Crystal record: Ba2Ga4SeS3Te4 (Pm)

Ba2Ga4SeS3Te4 was built from BaGa2Se2Te2 (Cccm; itself a constructed crystal) by replacing 75% of the Se by S in an ordered pattern.

r2SCAN: meta-GGA DFT (our DFT code), gave the structure
HSE06: hybrid DFT (our DFT code), at the r2SCAN geometry
PBEsol: plane-wave DFT (our DFT code), relaxed for itself

Computing times, on virtual CPUs of a shared AMD EPYC server
Method | k-points | One run
r2SCAN (our DFT code) | 5×5×3 | 2.1 min on 2 CPUs
PBEsol (our DFT code) | 5×5×3 | 2.7 min on 1 CPU
TASK (GPAW) | 5×5×3 | not given
PBE0 (our DFT code) | 3×3×2 | 1.9 min on 2 CPUs
HSE06 (our DFT code) | 3×3×2 | 92 s on 2 CPUs
One run is the wall time to compute the 14-atom cell from scratch, at fixed geometry with those k-points, plus any analysis of its bands, orbitals and charges, which differs between methods.

Spin-orbit coupling is left out of the properties listed below, though the crystal holds Te. The formation energy's elemental references include the S8 molecule.

The crystal is monoclinic (Pm). Its primitive cell in fractional coordinates:
a, b, c = 6.729, 6.79, 11.626 Å; α, β, γ = 90°, 90°, 122.47°
Ga 0.7568 0.2849 0
Ga 0.246 0.7306 0
Ga 0.28 0.7558 0.5
Ga 0.7199 0.2412 0.5
Se 0.1426 0.3298 0
S 0.873 0.6706 0
S 0.3289 0.1209 0.5
S 0.6705 0.8749 0.5
Te 0.0018 0.4972 0.3309
Te 0.0018 0.4972 0.6691
Te 0.4993 0.0085 0.1699
Te 0.4993 0.0085 0.8301
Ba 0.9901 0.99 0.2539
Ba 0.9901 0.99 0.7461

Property | r2SCAN | HSE06 | PBEsol
Band gap (eV) | 1.58 | 2.09 | 1.16
Formation energy (eV/atom) | −1.135 | n/a | −0.949
Volume per atom (Å³) | 32.01 | n/a | 30.46
Mean static permittivity | 10.8 | n/a | n/a
Bulk modulus (GPa) | n/a | n/a | 28
Harmonic-mean electron mass (m_e) | 0.399 | n/a | 0.365

In r2SCAN the gap is indirect; the valence edge is mainly Te p and S p. PBE0 typically makes a semiconductor's gap 0.5 eV too wide. The hybrid PBE0 in our DFT code disagrees on the band gap, giving 2.75 eV.

At 0 K, r2SCAN finds no imaginary vibration at the zone centre.